Relaxed point defects in Hf2NSc (P-3m1)

Each is one defect in a periodic cell, named by the atoms that it adds and removes. Nearby atoms may have rearranged, and its site needn't be the most stable one. Unless it was free, the lattice is the bulk crystal's, which may come from another functional.

O in place of one N atom (Hf84N41OSc42), relaxed in r2SCAN:
168
Lattice="-7.9875 -2.767 0 6.39 -5.5339 0 0 0 46.1363" pbc="T T T"
Hf -3.194 -5.532 -0.001
Hf -0.001 -5.529 -0.001
Hf 3.191 -5.537 -0.001
Hf -4.792 -2.768 -0.001
Hf -1.599 -2.767 -0.001
Hf 1.603 -2.769 -0.001
Hf 0 0 0.002
N -1.598 -6.464 1.269
N 1.593 -6.459 1.266
N -6.397 -3.685 1.269
N -3.195 -3.689 1.257
N 0 -3.684 1.266
N 3.199 -3.692 1.266
N -1.59 -0.919 1.269
Sc 0.033 -7.36 2.625
Sc -4.795 -4.608 2.646
Sc -1.599 -4.615 2.646
Sc 1.598 -4.612 2.647
Sc 4.76 -4.592 2.625
Sc 0 -1.882 2.625
Sc -3.191 -1.844 2.646
N -3.188 -5.547 3.887
N -0.006 -5.547 3.887
N 3.209 -5.533 3.887
N -4.807 -2.766 3.887
N -1.59 -2.755 3.887
N 1.59 -2.755 3.887
O 0 0 3.88
Sc 1.595 -6.457 5.171
Sc -1.598 -6.423 5.191
Sc -6.361 -3.705 5.191
Sc -3.195 -3.689 5.171
Sc 0.001 -3.687 5.171
Sc 3.196 -3.691 5.171
Sc -1.626 -0.939 5.191
N -0.008 -7.384 6.516
N -4.799 -4.607 6.523
N -1.598 -4.619 6.523
N 1.598 -4.612 6.534
N 4.801 -4.616 6.516
N -3.188 -1.841 6.523
N 0 -1.835 6.516
Sc -3.202 -5.532 7.694
Sc 0.003 -5.535 7.694
Sc 3.194 -5.53 7.694
Sc -4.787 -2.762 7.694
Sc -1.596 -2.774 7.694
Sc 1.595 -2.769 7.694
Sc 0 0 7.685
Hf 0 -7.379 10.463
Hf -4.794 -4.611 10.463
Hf -1.598 -4.613 10.463
Hf 1.598 -4.612 10.465
Hf 4.792 -4.611 10.463
Hf -3.194 -1.844 10.463
Hf 0 -1.845 10.463
Hf -3.195 -5.534 12.906
Hf 0 -5.534 12.907
Hf 3.196 -5.534 12.907
Hf -4.793 -2.767 12.906
Hf -1.598 -2.767 12.906
Hf 1.597 -2.767 12.907
Hf 0 0 12.904
Hf 0 -7.379 15.478
Hf -4.793 -4.611 15.479
Hf -1.597 -4.612 15.479
Hf 1.598 -4.612 15.479
Hf 4.793 -4.611 15.478
Hf -3.195 -1.844 15.479
Hf 0 -1.845 15.478
Hf -3.195 -5.534 17.979
Hf 0 -5.534 17.979
Hf 3.195 -5.534 17.979
Hf -4.793 -2.767 17.979
Hf -1.597 -2.767 17.979
Hf 1.597 -2.767 17.979
Hf 0 0 17.979
Hf 0 -7.379 20.532
Hf -4.793 -4.612 20.532
Hf -1.597 -4.612 20.532
Hf 1.598 -4.612 20.532
Hf 4.793 -4.611 20.532
Hf -3.195 -1.845 20.532
Hf 0 -1.845 20.532
Hf -3.195 -5.534 23.067
Hf 0 -5.534 23.067
Hf 3.195 -5.534 23.067
Hf -4.793 -2.767 23.067
Hf -1.598 -2.767 23.067
Hf 1.597 -2.767 23.067
Hf 0 0 23.067
Hf -1.597 -6.456 25.601
Hf 1.597 -6.456 25.601
Hf -6.39 -3.689 25.601
Hf -3.195 -3.689 25.602
Hf 0 -3.689 25.601
Hf 3.195 -3.689 25.601
Hf -1.598 -0.922 25.601
Hf -3.195 -5.534 28.155
Hf 0 -5.534 28.155
Hf 3.195 -5.534 28.155
Hf -4.793 -2.767 28.155
Hf -1.597 -2.767 28.155
Hf 1.598 -2.767 28.155
Hf 0 0 28.154
Hf -1.597 -6.456 30.654
Hf 1.597 -6.456 30.655
Hf -6.39 -3.689 30.654
Hf -3.195 -3.689 30.654
Hf 0 -3.689 30.655
Hf 3.195 -3.689 30.655
Hf -1.598 -0.922 30.654
Hf -3.195 -5.534 33.228
Hf 0 -5.534 33.228
Hf 3.195 -5.534 33.228
Hf -4.792 -2.767 33.228
Hf -1.598 -2.767 33.228
Hf 1.598 -2.767 33.228
Hf 0 0 33.228
Hf -1.598 -6.456 35.669
Hf 1.597 -6.456 35.669
Hf -6.39 -3.689 35.669
Hf -3.195 -3.689 35.669
Hf 0 -3.689 35.669
Hf 3.195 -3.689 35.669
Hf -1.597 -0.922 35.669
Sc -3.195 -5.534 38.45
Sc 0 -5.534 38.45
Sc 3.195 -5.534 38.45
Sc -4.792 -2.767 38.45
Sc -1.598 -2.767 38.45
Sc 1.598 -2.767 38.45
Sc 0 0 38.451
N -1.597 -6.457 39.598
N 1.598 -6.457 39.599
N -6.39 -3.689 39.598
N -3.195 -3.689 39.598
N 0 -3.689 39.599
N 3.195 -3.689 39.599
N -1.597 -0.922 39.598
Sc 0 -7.378 40.976
Sc -4.792 -4.612 40.977
Sc -1.597 -4.611 40.977
Sc 1.598 -4.612 40.976
Sc 4.792 -4.611 40.976
Sc -3.196 -1.844 40.977
Sc 0 -1.845 40.976
N -3.195 -5.534 42.246
N -0.001 -5.534 42.247
N 3.195 -5.534 42.247
N -4.793 -2.767 42.246
N -1.597 -2.767 42.246
N 1.598 -2.766 42.247
N 0 0 42.248
Sc -1.597 -6.456 43.495
Sc 1.597 -6.456 43.497
Sc -6.39 -3.69 43.495
Sc -3.195 -3.689 43.497
Sc 0.001 -3.689 43.497
Sc 3.195 -3.69 43.497
Sc -1.598 -0.922 43.495
N 0 -7.378 44.885
N -4.792 -4.611 44.883
N -1.598 -4.612 44.883
N 1.598 -4.612 44.883
N 4.792 -4.612 44.885
N -3.195 -1.845 44.883
N 0 -1.845 44.885
